Crystal record: BeZn3Te2S2 (Cmm2)

BeZn3Te2S2 was modelled from BeZn3Te4 (P-43m; itself a constructed crystal) by replacing 50% of the Te by S in an ordered pattern.

Method
PBEsol: plane-wave DFT (VASP), gave the structure
HSE06: hybrid DFT (VASP), relaxed for itself
PET-MAD-S 1.6: machine-learned potential, relaxed for itself

Computing times, on virtual CPUs of a shared Intel Xeon server
Method | k-points | One run
PBEsol (VASP) | 4×4×4 | not given
r2SCAN (GPAW) | 4×4×4 | 5.6 min on 2 CPUs
DD-RSH-CAM (VASP) | 2×2×2 | not given
HSE06 (VASP) | 3×3×3 | not given
PET-MAD-S 1.6 | n/a | under 1 s on 1 CPU
One run is the wall time to compute the 8-atom cell from scratch, at fixed geometry with those k-points, plus any analysis of its bands, orbitals and charges, which differs between methods. One run of DD-RSH-CAM (VASP) leaves out the run for its permittivity. Semilocal runs correct the energies, forces and stresses of HSE06 (VASP) for a coarse k-mesh, and a single run's time leaves them out.

Spin-orbit coupling is left out of the properties listed below, though the crystal holds Te. The formation energy's elemental references include the S8 molecule. The HSE06 k-mesh is coarse, which can put its gap about 0.05 eV off.

Structure
The crystal is orthorhombic, Cmm2 (No. 35), with a = 7.896 Å, b = 7.976 Å, c = 5.570 Å. Its sites are Be 2a (0, 0, 0.962); Zn 2b (0, 1/2, 0.973), 4c (1/4, 1/4, 0.534); S 4d (0.235, 0, 0.762); Te 4e (0, 0.237, 0.236). Be has 2 S at 2.17 and 2 Te at 2.43 Å; Zn has 2 S at 2.37 to 2.40 and 2 Te at 2.56 to 2.58 Å.

Stability
At 0 K, PBEsol finds no imaginary vibration at the zone centre. Its PBEsol energy of mixing from BeZn3Te4 and BeZn3S4 in the P-43m structure is +70 meV/atom.

Properties
Property | PBEsol | HSE06 | PET-MAD-S 1.6
Band gap (eV) | 1.15 | 2.08 | n/a
Formation energy (eV/atom) | −0.552 | −0.701 | −0.740
Volume per atom (Å³) | 21.92 | 22.58 | 22.38
Bulk modulus (GPa) | 65 | n/a | 62
Harmonic-mean electron mass (m_e) | 0.197 | 0.230 | n/a

In PBEsol the gap is direct; the valence edge is mainly Te p; the conduction edge is mainly Zn s and S s. SCAN+rVV10 in the program VASP has no result, as its relaxation didn't settle in 14 steps.